Crystal record: Zr4Ta2Si4C (C2/m)

Zr4Ta2Si4C was derived from Zr4Ta2C5 (C2/m; itself a constructed crystal) by replacing 80% of the C by Si in an ordered pattern.

Structure relaxed by r2SCAN in our DFT code. Relaxed separately: PBEsol (our DFT code) and BEEF-vdW (VASP).

Computing times, on virtual CPUs of a shared AMD EPYC server
Method | k-points | One run
r2SCAN (our DFT code) | 7×7×6 | 2.5 min on 1 CPU
PBEsol (our DFT code) | 7×7×6 | 72 s on 1 CPU
BEEF-vdW (VASP) | 7×7×6 | not given
SCAN (VASP) | 7×7×6 | not given
One run is the wall time to compute the 11-atom cell from scratch, at fixed geometry with those k-points, plus any analysis of its bands, orbitals and charges, which differs between methods.

The formation energy's elemental references include diamond-cubic C. BEEF-vdW is a GGA with nonlocal correlation for dispersion forces, fitted with surface chemistry in mind. The density of states is a broadened average over interpolated bands, and can be 20% or more from the value at the Fermi level itself.

The crystal is monoclinic (C2/m). Its primitive cell in POSCAR format:
Zr4Ta2Si4C
1.0
3.2384 -5.3977 -0.0022
3.2384 5.3977 -0.0022
-2.3107 0 5.8868
C Si Zr Ta
1 4 4 2
Direct
0 0 0
0.6558 0.3442 0
0.3442 0.6558 0
0.8341 0.1659 0.5
0.1659 0.8341 0.5
0.0735 0.3964 0.2407
0.9265 0.6036 0.7593
0.6036 0.9265 0.7593
0.3964 0.0735 0.2407
0.195 0.195 0.7901
0.805 0.805 0.2099

At 0 K, PBEsol finds no imaginary vibration at the zone centre. Its r2SCAN energy of mixing from Zr4Ta2C5 and Zr4Ta2Si5 in the C2/m structure is +42 meV/atom.

Formation energy (eV/atom): r2SCAN gives −0.494, PBEsol gives −0.474, BEEF-vdW gives −0.412
Volume per atom (Å³): r2SCAN gives 18.70, PBEsol gives 18.11, BEEF-vdW gives 18.65
Bulk modulus (GPa): r2SCAN gives 102, PBEsol gives 109
Density of states within 0.4 eV of E_F (states/eV per atom): r2SCAN gives 0.41, PBEsol gives 0.46, BEEF-vdW gives 0.46
Shear modulus (GPa): r2SCAN gives 52, PBEsol gives 47

It has no band gap in r2SCAN, and the states at the Fermi level are mainly Zr d and Ta d. The machine-learned potential MACE-MPA-0 has no result, as it relaxes the crystal to another structure.